Relaxed structures from a DFT study of these cases:
- the reaction O-H* + MoCl5 → O-MoCl4* + HCl at a full inhibitor layer of trimethoxy(propyl)silane (bound by Si(nPr)(OMe)3 + H* → SiC5H13O2* + CH4O; 2.8 per nm²), less one molecule per cell, on amorphous SiO2 with 4.1 OH per nm²
- MoCl5 adsorbed on a full inhibitor layer of trimethoxy(propyl)silane (bound by Si(nPr)(OMe)3 + H* → SiC5H13O2* + CH4O; 2.8 per nm²), less one molecule per cell, on amorphous SiO2 with 4.1 OH per nm²
- the reaction O-H* + MoCl5 → O-MoCl4* + HCl at a full inhibitor layer of trimethoxy(propyl)silane (bound by Si(nPr)(OMe)3 + H* → SiC5H13O2* + CH4O; 2.8 per nm²) on amorphous SiO2 with 4.1 OH per nm²
- the reaction O-[C5H13O2Si]* + MoCl5 → O-MoCl4* + [C5H13O2Si]Cl at a full inhibitor layer of trimethoxy(propyl)silane (bound by Si(nPr)(OMe)3 + H* → SiC5H13O2* + CH4O; 2.8 per nm²), less one molecule per cell, on amorphous SiO2 with 4.1 OH per nm²
- the reaction O-[C5H13O2Si]* + MoCl5 → O-MoCl4* + [C5H13O2Si]Cl at a full inhibitor layer of trimethoxy(propyl)silane (bound by Si(nPr)(OMe)3 + H* → SiC5H13O2* + CH4O; 2.8 per nm²) on amorphous SiO2 with 4.1 OH per nm²
- MoCl5 adsorbed on a full inhibitor layer of trimethoxy(propyl)silane (bound by Si(nPr)(OMe)3 + H* → SiC5H13O2* + CH4O; 2.8 per nm²) on amorphous SiO2 with 4.1 OH per nm²

They can include metastable forms and reference structures, such as a clean host or a free molecule. Learned potentials proposed many of the starting structures, and made any amorphous part.

A slab (C15Cl5H48MoO66Si32, net moment 1 μB), relaxed in r2SCAN+rVV10 with the first 34 atoms held:
167
Lattice="12.0481 0 0 -0.1842 12.0409 0 0 0 30" pbc="T T F"
H 6.495 8.504 6
H 1.397 2.37 6.221
H 5.891 4.253 6.189
H 11.44 11.547 6.236
O 0.269 11.591 6.618
O 0.771 2.226 6.933
O 8.161 3.645 7.092
H 10.633 4.226 7.212
Si 6.606 3.958 7.436
Si 6.571 8.685 7.449
Si 0.771 0.764 7.654
O 7.192 10.182 7.744
H 2.94 4.14 7.884
Si 9.444 3.98 8.027
O 5.941 2.668 8.148
O 7.549 7.546 8.092
O 5.076 8.57 8.086
O 2.237 0.405 8.21
O 6.488 5.182 8.481
O 9.145 0.083 8.704
O 11.695 0.874 8.784
O 9.067 5.368 8.81
O 3.884 10.753 8.875
O 9.703 2.679 8.951
Si 7.654 6.183 8.968
Si 7.948 10.878 9.001
Si 3.326 0.06 9.346
Si 10.2 1.178 9.301
Si 4.285 9.267 9.312
O 8.806 9.659 9.647
O 2.968 8.441 9.835
O 6.863 11.426 10.101
O 5.329 9.28 10.562
O 2.308 11.819 10.685
Si 3.006 4.303 9.327
O 3.027 5.898 9.466
O 4.471 1.159 9.658
Si 5.353 2.514 9.659
O 4.365 3.736 9.991
O 1.776 3.624 10.138
O 7.301 6.47 10.512
Si 2.857 7.025 10.578
O 6.525 2.621 10.782
O 10.339 1.097 10.904
Si 9.191 9.476 11.22
O 1.413 6.795 11.284
O 10.663 10.037 11.501
O 11.726 3.277 11.575
O 4.131 7.04 11.595
O 9.028 3.169 11.735
Si 1.295 3.329 11.658
O 9.013 7.961 11.736
Si 7.103 11.481 11.716
Si 10.44 2.363 11.923
Si 4.983 8.401 11.92
Si 7.595 2.447 11.982
Si 7.675 7.067 11.959
Si 1.985 0.306 12.119
O 7.921 0.869 12.082
O 8.165 10.351 12.098
O 1.976 1.94 12.182
O 0.29 11.866 12.344
O 6.413 7.942 12.528
O 1.714 4.581 12.637
Si 1.182 6.124 12.747
Si 11.394 10.652 12.805
O 5.878 11.278 12.759
O 4.004 9.27 12.868
O 7.994 5.883 12.994
O 2.717 11.627 13.245
O 11.722 6.119 13.346
O 0.253 9.411 13.317
O 10.699 1.825 13.413
O 7.067 2.839 13.469
O 1.927 7.195 13.733
Si 3.343 10.3 13.934
O 10.339 11.285 13.883
Si 1.127 8.506 14.333
Si 8.626 5.582 14.448
Si 5.922 11.316 14.405
Si 10.246 0.736 14.516
O 9.352 4.125 14.453
H 0.893 2.193 14.585
Si 7.321 1.951 14.82
O 9.695 6.744 14.833
H 4.786 7.357 14.82
O 6.202 0.802 14.886
O 8.716 1.128 14.901
Si 11.289 6.527 14.884
O 2.291 9.483 14.864
O 4.499 10.776 14.939
H 10.161 4.041 14.973
O 7.069 10.369 15.024
H 2.583 1.928 15.094
C 1.653 2.455 15.328
H 1.827 3.529 15.267
O 0.042 7.87 15.359
O 7.46 5.476 15.571
C 5.036 7.632 15.847
O 11.086 0.905 15.863
O 11.692 5.294 15.862
H 7.078 6.339 15.865
O 6.441 7.889 15.943
H 7.168 3.904 15.962
H 10.297 9.957 16.036
O 7.016 2.927 16.117
H 4.445 8.5 16.14
Cl 4.354 4.147 16.34
Si 7.099 9.353 16.324
H 4.795 6.8 16.508
O 1.217 2.143 16.645
O 0.847 11.467 16.586
O 8.618 8.944 16.688
H 2.387 6.725 16.835
Si 0.276 0.842 16.929
C 9.685 9.851 16.931
H 2.442 10.291 17.12
H 9.594 2.759 17.177
H 9.322 10.841 17.236
Cl 4.322 1.048 17.294
H 9.134 4.466 17.411
Si 11.722 5.281 17.519
H 5.134 10.235 17.476
C 1.554 10.727 17.576
H 10.305 9.44 17.73
C 6.193 10.127 17.739
C 9.672 3.62 17.846
O 10.784 6.581 17.849
Mo 5.475 2.943 17.916
H 1.981 4.57 17.937
C 2.056 6.755 17.88
H 1.333 7.575 17.937
H 6.551 11.158 17.865
H 0.92 9.919 17.955
O 11.043 3.921 18.085
C 1.366 5.429 18.227
H 1.871 11.354 18.414
H 3.705 8.013 18.531
Cl 6.585 4.884 18.603
C 11.747 0.898 18.686
H 10.781 1.412 18.71
H 3.998 6.281 18.736
Cl 7.116 1.639 18.806
H 9.197 3.373 18.796
C 3.235 7.062 18.792
H 9.307 7.468 18.933
H 6.041 8.316 18.919
H 11.364 11.914 19.025
C 10.205 6.876 19.109
C 6.332 9.364 19.06
H 0.915 2.578 19.257
H 1.244 5.353 19.317
H 7.385 9.344 19.359
H 9.925 5.964 19.646
H 1.602 1.043 19.724
C 0.659 1.596 19.66
Cl 4.078 3.18 19.659
H 10.904 7.449 19.728
H 2.91 7.127 19.834
H 4.433 9.99 19.897
C 5.492 9.985 20.17
H 5.788 11.023 20.343
C 0.058 1.753 21.049
H 11.193 2.352 21.004
H 5.595 9.439 21.109
H 11.845 0.783 21.481
H 0.751 2.247 21.733

A slab (C15Cl5H48MoO66Si32, net moment 1 μB), relaxed in r2SCAN+rVV10 with the first 34 atoms held:
167
Lattice="12.0481 0 0 -0.1842 12.0409 0 0 0 30" pbc="T T F"
H 6.495 8.504 6
H 1.397 2.37 6.221
H 5.891 4.253 6.189
H 11.44 11.547 6.235
O 0.269 11.591 6.618
O 0.771 2.226 6.933
O 8.161 3.645 7.092
H 10.633 4.226 7.212
Si 6.606 3.958 7.436
Si 6.571 8.685 7.449
Si 0.771 0.764 7.654
O 7.192 10.182 7.744
H 2.94 4.14 7.884
Si 9.444 3.98 8.027
O 5.941 2.668 8.148
O 7.549 7.546 8.092
O 5.076 8.57 8.086
O 2.237 0.405 8.21
O 6.488 5.182 8.481
O 9.145 0.083 8.704
O 11.695 0.874 8.784
O 9.067 5.368 8.81
O 3.884 10.753 8.875
O 9.703 2.679 8.951
Si 7.654 6.183 8.968
Si 7.948 10.878 9.001
Si 3.326 0.06 9.346
Si 10.2 1.178 9.301
Si 4.285 9.267 9.312
O 8.806 9.659 9.647
O 2.968 8.441 9.835
O 6.863 11.426 10.101
O 5.329 9.28 10.562
O 2.308 11.819 10.685
Si 3.013 4.303 9.328
O 3.013 5.896 9.486
O 4.474 1.161 9.663
Si 5.361 2.515 9.662
O 4.376 3.741 9.992
O 1.787 3.599 10.123
O 7.305 6.467 10.518
Si 2.841 7.03 10.592
O 6.552 2.633 10.771
O 10.343 1.087 10.901
Si 9.201 9.477 11.218
O 1.397 6.798 11.304
O 10.672 10.036 11.5
Si 1.313 3.324 11.648
O 11.741 3.268 11.561
O 4.119 7.051 11.606
O 9.017 7.961 11.724
Si 7.113 11.475 11.72
O 9.059 3.164 11.834
Si 10.482 2.33 11.925
Si 4.97 8.414 11.922
O 7.959 0.86 12.027
Si 7.594 2.423 11.991
Si 7.663 7.096 11.959
Si 1.989 0.307 12.119
O 8.174 10.345 12.102
O 1.983 1.938 12.185
O 0.295 11.863 12.324
O 6.406 7.979 12.521
O 1.745 4.578 12.613
Si 1.189 6.11 12.77
Si 11.415 10.643 12.802
O 5.917 11.304 12.802
O 3.997 9.294 12.861
O 7.953 5.96 13.046
O 2.717 11.639 13.25
O 0.274 9.398 13.301
O 10.741 1.824 13.421
O 11.754 6.045 13.428
O 7.048 2.783 13.468
H 9.313 3.89 13.556
O 1.947 7.192 13.733
Si 3.341 10.311 13.94
O 10.383 11.285 13.891
Si 1.139 8.498 14.333
Si 10.267 0.732 14.521
O 9.295 4.228 14.462
Si 8.584 5.686 14.514
Si 5.929 11.334 14.452
H 0.602 3.018 14.63
O 8.714 1.065 14.82
H 2.191 2.226 14.846
Si 7.341 1.946 14.862
O 9.713 6.806 14.861
H 4.813 7.686 14.943
O 2.292 9.486 14.866
O 4.489 10.793 14.944
O 6.193 0.809 14.971
Si 11.297 6.5 14.952
O 7.031 10.361 15.117
C 1.471 2.923 15.288
H 1.936 3.906 15.376
O 0.066 7.864 15.361
H 9.644 9.324 15.437
O 7.469 5.626 15.68
O 11.078 0.925 15.885
O 11.682 5.368 16.029
H 7.153 6.486 16.039
C 5.012 7.681 16.018
H 7.259 3.85 16.079
O 7.175 2.883 16.151
O 6.38 8.01 16.27
H 4.829 6.679 16.407
O 1.094 11.851 16.417
H 4.336 8.381 16.513
C 9.692 9.554 16.5
O 1.074 2.501 16.584
Si 6.957 9.537 16.552
H 9.981 10.598 16.628
H 9.763 3.321 16.656
H 2.254 6.464 16.83
H 2.698 10.654 16.819
Si 0.328 1.074 16.862
H 10.434 8.911 16.967
H 3.183 0.338 17.089
O 8.441 9.311 17.136
Cl 4.129 3.139 17.162
C 2.26 11.576 17.188
H 4.882 10.458 17.503
C 9.653 3.564 17.713
Si 11.603 5.378 17.676
H 6.24 11.534 17.673
H 8.858 4.307 17.827
C 5.939 10.482 17.785
C 2.186 6.518 17.924
O 10.66 6.693 17.94
H 0.767 8.168 17.956
H 2.455 8.676 17.97
H 9.497 0.085 18.108
H 1.657 4.429 18.247
H 2.017 11.447 18.247
H 9.369 2.663 18.254
O 10.884 4.041 18.25
H 3.198 6.326 18.3
C 1.759 7.921 18.341
C 1.239 5.425 18.433
H 11.532 10.896 18.587
C -0.017 1.01 18.673
Cl 6.261 5.07 18.758
H 6.093 7.903 18.946
H 11.462 1.89 18.979
H 9.356 7.831 19.016
H 0.968 1.139 19.14
C 9.661 11.834 19.104
Mo 5.064 3.131 19.152
C 10.077 7.032 19.191
C 11.181 11.757 19.168
H 4.498 8.586 19.263
C 6.097 10.055 19.251
H 9.201 10.875 19.346
H 1.73 8.007 19.431
H 1.13 5.503 19.522
C 5.557 8.659 19.526
H 7.152 10.101 19.532
H 9.56 6.173 19.63
Cl 6.978 2.09 19.673
H 9.475 0.539 19.812
Cl 3.948 1.206 19.797
H 10.84 7.384 19.894
H 5.577 10.782 19.884
H 11.48 11.561 20.202
H 5.655 8.393 20.58
Cl 3.939 4.232 20.749

A slab (C15Cl5H48MoO66Si32, net moment 1 μB), relaxed in r2SCAN+rVV10 with the first 34 atoms held:
167
Lattice="12.0481 0 0 -0.1842 12.0409 0 0 0 30" pbc="T T F"
H 6.495 8.504 6
H 1.397 2.37 6.221
H 5.891 4.253 6.189
H 11.44 11.547 6.236
O 0.269 11.591 6.618
O 0.771 2.226 6.933
O 8.161 3.645 7.092
H 10.633 4.226 7.212
Si 6.606 3.958 7.436
Si 6.571 8.685 7.449
Si 0.771 0.764 7.654
O 7.192 10.182 7.744
H 2.94 4.14 7.884
Si 9.444 3.98 8.027
O 5.941 2.668 8.148
O 7.549 7.546 8.092
O 5.076 8.57 8.086
O 2.237 0.405 8.21
O 6.488 5.182 8.481
O 9.145 0.083 8.704
O 11.695 0.874 8.784
O 9.067 5.368 8.81
O 3.884 10.753 8.875
O 9.703 2.679 8.951
Si 7.654 6.183 8.968
Si 7.948 10.878 9.001
Si 3.326 0.06 9.346
Si 10.2 1.178 9.301
Si 4.285 9.267 9.312
O 8.806 9.659 9.647
O 2.968 8.441 9.835
O 6.863 11.426 10.101
O 5.329 9.28 10.562
O 2.308 11.819 10.685
Si 3.005 4.303 9.326
O 3.027 5.899 9.461
O 4.471 1.159 9.658
Si 5.353 2.514 9.658
O 4.364 3.736 9.991
O 1.775 3.623 10.136
O 7.305 6.47 10.513
Si 2.859 7.024 10.575
O 6.526 2.623 10.778
O 10.34 1.099 10.905
Si 9.193 9.479 11.22
O 1.415 6.791 11.279
O 10.664 10.047 11.501
O 11.727 3.276 11.578
O 4.136 7.036 11.59
O 9.027 3.172 11.739
Si 1.296 3.327 11.658
O 9.018 7.963 11.735
Si 7.102 11.482 11.717
Si 10.439 2.365 11.924
Si 4.986 8.397 11.919
Si 7.592 2.449 11.98
Si 7.681 7.068 11.959
Si 1.991 0.304 12.122
O 7.918 0.871 12.08
O 8.165 10.352 12.098
O 1.979 1.938 12.18
O 0.298 11.863 12.358
O 6.416 7.94 12.527
O 1.72 4.579 12.634
Si 1.185 6.121 12.742
Si 11.389 10.654 12.811
O 5.881 11.276 12.764
O 4.006 9.263 12.868
O 8.005 5.886 12.995
O 2.731 11.624 13.242
O 11.726 6.112 13.344
O 0.229 9.403 13.331
O 10.694 1.833 13.418
O 7.049 2.841 13.462
O 1.928 7.198 13.723
Si 3.348 10.293 13.934
O 10.33 11.296 13.881
Si 1.123 8.502 14.332
Si 5.924 11.316 14.411
Si 10.229 0.745 14.517
O 9.318 4.118 14.482
Si 8.618 5.588 14.46
H 0.915 2.088 14.577
Si 7.302 1.958 14.816
O 9.706 6.733 14.84
O 6.186 0.805 14.887
O 8.696 1.133 14.89
Si 11.299 6.51 14.885
H 4.625 7.444 14.926
O 2.286 9.482 14.855
O 4.503 10.762 14.943
H 10.147 4.032 14.969
O 7.075 10.376 15.037
H 2.613 1.869 15.082
C 1.669 2.37 15.318
H 1.813 3.449 15.257
O 0.058 7.847 15.37
O 7.437 5.504 15.567
H 7.035 6.364 15.841
O 11.05 0.913 15.876
O 11.704 5.269 15.852
C 4.956 7.666 15.943
O 6.367 7.908 15.946
H 10.105 10.072 15.934
H 7.147 3.91 15.961
O 6.995 2.934 16.114
H 4.398 8.523 16.321
Si 7.078 9.348 16.33
Cl 4.329 4.146 16.362
O 0.73 11.373 16.547
O 1.247 2.043 16.636
H 4.756 6.803 16.579
O 8.583 8.878 16.678
Si 0.252 0.785 16.923
C 9.703 9.729 16.888
H 2.3 6.811 16.977
H 9.556 2.672 17.184
H 2.577 10.707 17.207
Cl 4.312 1.047 17.32
H 9.126 4.394 17.362
H 10.472 9.147 17.398
H 1.227 9.566 17.375
Si 11.704 5.221 17.51
H 5.163 10.306 17.507
C 1.518 10.615 17.456
H 9.439 10.6 17.502
C 9.655 3.554 17.822
O 10.743 6.503 17.848
C 6.219 10.147 17.759
Mo 5.467 2.944 17.931
H 1.97 4.537 17.891
H 6.626 11.158 17.888
O 11.034 3.84 18.032
C 2.001 6.719 18.029
H 1.266 7.513 18.199
C 1.336 5.355 18.25
H 1.373 10.94 18.491
Cl 6.584 4.884 18.608
C 11.772 0.851 18.695
H 10.828 1.402 18.752
Cl 7.111 1.635 18.808
H 9.187 3.348 18.785
H 3.976 6.191 18.769
H 3.651 7.929 18.767
C 3.204 6.946 18.934
H 9.372 7.539 18.939
H 6.009 8.331 18.924
H 11.361 11.873 19.036
C 10.121 6.763 19.097
C 6.335 9.368 19.073
H 0.98 2.503 19.252
H 1.211 5.179 19.328
H 7.389 9.308 19.366
H 9.621 5.871 19.487
H 1.69 0.954 19.616
C 0.745 1.508 19.634
Cl 4.082 3.177 19.686
H 10.854 7.11 19.834
H 4.464 10.049 19.929
H 2.911 6.887 19.985
C 5.524 10.007 20.193
H 5.854 11.034 20.371
C 0.233 1.612 21.064
H 11.368 2.212 21.1
H 5.617 9.452 21.129
H -0.002 0.626 21.473
H 0.97 2.08 21.72

A slab (C15H48O66Si32), relaxed in r2SCAN+rVV10 with the first 34 atoms held:
161
Lattice="12.0481 0 0 -0.1842 12.0409 0 0 0 30" pbc="T T F"
H 6.495 8.504 6
H 1.397 2.37 6.221
H 5.891 4.253 6.189
H 11.44 11.547 6.236
O 0.269 11.591 6.618
O 0.771 2.226 6.933
O 8.161 3.645 7.092
H 10.633 4.226 7.212
Si 6.606 3.958 7.436
Si 6.571 8.685 7.449
Si 0.771 0.764 7.654
O 7.192 10.182 7.744
H 2.94 4.14 7.884
Si 9.444 3.98 8.027
O 5.941 2.668 8.148
O 7.549 7.546 8.092
O 5.076 8.57 8.086
O 2.237 0.405 8.21
O 6.488 5.182 8.481
O 9.145 0.083 8.704
O 11.695 0.874 8.784
O 9.067 5.368 8.81
O 3.884 10.753 8.875
O 9.703 2.679 8.951
Si 7.654 6.183 8.968
Si 7.948 10.878 9.001
Si 3.326 0.06 9.346
Si 10.2 1.178 9.301
Si 4.285 9.267 9.312
O 8.806 9.659 9.647
O 2.968 8.441 9.835
O 6.863 11.426 10.101
O 5.329 9.28 10.562
O 2.308 11.819 10.685
Si 3.01 4.301 9.328
O 3.013 5.895 9.48
O 4.468 1.162 9.658
Si 5.358 2.514 9.661
O 4.372 3.741 9.989
O 1.785 3.606 10.134
O 7.298 6.464 10.515
Si 2.848 7.029 10.586
O 6.529 2.615 10.781
O 10.354 1.109 10.903
Si 9.188 9.467 11.219
O 1.407 6.801 11.303
O 10.666 10.015 11.496
O 11.725 3.304 11.563
O 4.123 7.048 11.603
O 9.029 3.175 11.743
Si 1.294 3.33 11.653
O 9.006 7.952 11.733
Si 7.113 11.483 11.716
Si 10.446 2.38 11.916
Si 4.978 8.407 11.921
O 7.955 0.863 12.05
Si 7.599 2.436 11.984
Si 7.665 7.066 11.963
Si 1.981 0.306 12.116
O 8.165 10.342 12.1
O 1.955 1.938 12.194
O 0.296 11.842 12.325
O 6.406 7.95 12.528
O 1.733 4.578 12.631
Si 1.195 6.116 12.764
Si 11.404 10.63 12.792
O 5.895 11.301 12.774
O 4.004 9.287 12.867
O 7.966 5.901 13.024
O 2.714 11.637 13.248
O 0.254 9.386 13.316
O 10.734 1.839 13.401
O 11.748 6.084 13.398
O 7.058 2.793 13.467
O 1.945 7.191 13.745
Si 3.342 10.312 13.936
O 10.365 11.278 13.873
Si 1.136 8.499 14.339
Si 5.928 11.326 14.42
Si 10.274 0.737 14.487
O 9.341 4.184 14.464
Si 8.606 5.635 14.484
H 0.924 2.846 14.714
Si 7.353 1.948 14.847
O 9.697 6.801 14.82
H 4.737 7.642 14.797
O 8.738 1.076 14.85
Si 11.281 6.531 14.912
O 2.289 9.492 14.866
O 4.491 10.795 14.943
O 6.226 0.788 14.953
O 7.039 10.323 15.034
H 2.436 1.986 15.11
H 10.094 4.073 15.056
O 0.065 7.859 15.379
C 1.712 2.726 15.464
H 2.217 3.684 15.589
O 7.468 5.586 15.636
O 11.137 0.914 15.826
H 9.978 10.011 15.834
O 11.611 5.319 15.949
H 7.085 6.456 15.903
C 4.938 7.655 15.869
H 7.192 3.851 16.026
O 7.167 2.884 16.135
O 6.32 7.92 16.109
H 4.707 6.672 16.281
H 4.299 8.401 16.345
Si 7.008 9.394 16.391
O 1.047 11.697 16.543
O 1.155 2.347 16.719
O 8.5 8.945 16.82
C 9.649 9.782 16.848
Si 0.307 0.964 16.902
H 2.222 6.809 16.953
H 2.573 10.431 17.032
H 9.558 2.875 17.095
H 3.065 0.09 17.442
H 10.445 9.238 17.356
H 9.449 10.719 17.382
C 2.119 11.345 17.412
H 8.957 4.488 17.541
H 5.055 10.393 17.453
Si 11.591 5.343 17.604
C 6.108 10.291 17.74
H 6.486 11.32 17.791
C 9.551 3.634 17.88
O 10.659 6.659 17.888
C 1.941 6.809 18.012
H 1.833 4.628 18.062
H 1.25 7.65 18.132
O 10.885 4.012 18.212
C 1.224 5.493 18.346
H 1.758 11.161 18.43
C 11.733 0.913 18.645
H 3.657 7.991 18.637
H 10.746 1.385 18.664
H 3.912 6.245 18.736
H 9.076 3.21 18.766
C 3.175 7.04 18.874
H 9.215 7.635 18.937
H 11.382 11.904 18.919
H 5.934 8.567 19.039
C 10.06 6.975 19.133
C 6.214 9.624 19.116
H 0.786 2.615 19.365
H 1.089 5.416 19.434
H 7.258 9.632 19.444
H 9.7 6.076 19.644
H 1.549 1.086 19.743
C 0.58 1.593 19.69
H 10.775 7.487 19.786
H 2.908 7.061 19.934
H 4.284 10.268 19.859
C 5.336 10.306 20.157
H 5.607 11.359 20.264
H 11.042 2.167 21.04
C 11.985 1.615 21.07
H 5.423 9.832 21.136
H 11.765 0.603 21.42
H 0.582 2.092 21.809

A slab (C15Cl5H48MoO66Si32, net moment 1 μB), relaxed in r2SCAN+rVV10 with the first 34 atoms held:
167
Lattice="12.0481 0 0 -0.1842 12.0409 0 0 0 30" pbc="T T F"
H 6.495 8.504 6
H 1.397 2.37 6.221
H 5.891 4.253 6.189
H 11.44 11.547 6.236
O 0.269 11.591 6.618
O 0.771 2.226 6.933
O 8.161 3.645 7.092
H 10.633 4.226 7.212
Si 6.606 3.958 7.436
Si 6.571 8.685 7.449
Si 0.771 0.764 7.654
O 7.192 10.182 7.744
H 2.94 4.14 7.884
Si 9.444 3.98 8.027
O 5.941 2.668 8.148
O 7.549 7.546 8.092
O 5.076 8.57 8.086
O 2.237 0.405 8.21
O 6.488 5.182 8.481
O 9.145 0.083 8.704
O 11.695 0.874 8.784
O 9.067 5.368 8.81
O 3.884 10.753 8.875
O 9.703 2.679 8.951
Si 7.654 6.183 8.968
Si 7.948 10.878 9.001
Si 3.326 0.06 9.346
Si 10.2 1.178 9.301
Si 4.285 9.267 9.312
O 8.806 9.659 9.647
O 2.968 8.441 9.835
O 6.863 11.426 10.101
O 5.329 9.28 10.562
O 2.308 11.819 10.685
Si 3.002 4.309 9.327
O 3.018 5.902 9.476
O 4.47 1.162 9.662
Si 5.347 2.52 9.652
O 4.362 3.742 9.988
O 1.78 3.618 10.139
O 7.323 6.449 10.522
Si 2.849 7.03 10.588
O 6.533 2.651 10.757
O 10.355 1.1 10.901
Si 9.193 9.473 11.22
O 1.408 6.793 11.3
O 10.675 10.015 11.486
O 11.736 3.289 11.576
O 4.121 7.051 11.606
O 9.054 3.189 11.717
Si 1.304 3.33 11.662
O 9.016 7.961 11.741
Si 7.118 11.499 11.718
Si 10.457 2.368 11.915
Si 7.618 2.468 11.931
Si 4.988 8.403 11.924
O 7.949 0.894 12.018
Si 7.682 7.063 11.971
Si 1.989 0.304 12.119
O 8.175 10.363 12.099
O 1.971 1.936 12.188
O 0.303 11.84 12.335
O 6.421 7.948 12.502
O 1.727 4.577 12.642
Si 1.189 6.117 12.765
Si 11.422 10.611 12.787
O 5.925 11.364 12.817
O 4.038 9.3 12.877
O 7.992 5.903 13.036
O 2.725 11.635 13.246
O 0.275 9.37 13.3
O 10.718 1.806 13.397
O 7.08 2.845 13.425
O 11.734 6.108 13.382
O 1.951 7.182 13.743
Si 3.354 10.311 13.941
O 10.375 11.241 13.871
Si 1.149 8.489 14.34
O 9.375 4.134 14.429
Si 10.259 0.689 14.468
Si 8.628 5.591 14.488
Si 5.913 11.389 14.463
H 0.79 2.275 14.64
Si 7.383 1.942 14.735
H 5.155 6.691 14.655
O 8.693 1.023 14.752
Si 11.302 6.511 14.923
O 9.705 6.739 14.895
O 2.3 9.487 14.861
O 6.128 0.914 14.951
H 2.468 1.806 15.027
H 10.168 4.039 14.973
O 4.488 10.825 14.953
O 7.073 10.55 15.173
C 1.607 2.393 15.358
H 1.891 3.445 15.384
O 0.071 7.854 15.377
C 5.228 7.343 15.527
H 4.391 8.047 15.512
O 6.478 8.008 15.48
O 7.47 5.5 15.625
H 7.189 4.59 15.815
O 11.018 0.91 15.853
O 11.691 5.266 15.893
H 10.191 9.721 16.023
O 7.189 2.837 16.103
Cl 4.506 3.886 16.253
Si 6.941 9.329 16.302
H 5.15 6.724 16.424
O 0.679 11.343 16.563
O 1.203 2.002 16.665
H 2.541 6.474 16.838
Si 0.193 0.75 16.929
O 8.429 9.053 16.87
C 9.549 9.919 16.882
H 9.248 10.972 16.872
H 9.608 2.75 17.155
H 7.448 6.175 17.194
Mo 5.813 2.243 17.262
H 2.332 10.34 17.293
Cl 4.085 0.849 17.403
H 9.141 4.455 17.398
H 4.78 9.238 17.443
H 0.785 9.477 17.411
C 1.267 10.453 17.504
H 5.443 10.837 17.455
Si 11.777 5.226 17.55
C 5.71 9.791 17.624
C 9.663 3.602 17.837
H 10.121 9.728 17.794
H 1.974 4.312 17.873
C 2.264 6.474 17.9
O 10.958 6.592 17.919
H 1.644 7.365 18.048
Cl 7.357 0.732 18.12
O 11.026 3.902 18.117
C 1.448 5.212 18.211
Cl 7.311 6.318 18.498
H 4.095 7.471 18.538
H 1.147 10.806 18.532
H 4.167 5.713 18.605
C 11.666 0.827 18.684
H 10.75 1.424 18.71
H 9.156 3.339 18.767
C 3.515 6.574 18.761
H 11.186 11.864 19.012
C 6.124 9.635 19.09
Cl 5.748 3.31 19.207
C 10.7 7.041 19.242
H 9.873 7.748 19.2
H 7.1 10.104 19.25
H 0.957 2.4 19.284
H 1.349 5.101 19.3
H 6.255 8.578 19.326
H 1.534 0.804 19.708
C 0.634 1.429 19.665
H 11.586 7.533 19.658
H 3.25 6.604 19.822
H 10.41 6.212 19.895
H 4.113 9.803 19.884
H 5.004 11.327 19.856
C 5.1 10.252 20.034
H 11.234 2.255 21.039
C 0.054 1.592 21.063
H 5.377 10.108 21.08
H 11.773 0.632 21.469
H 0.784 2.017 21.754
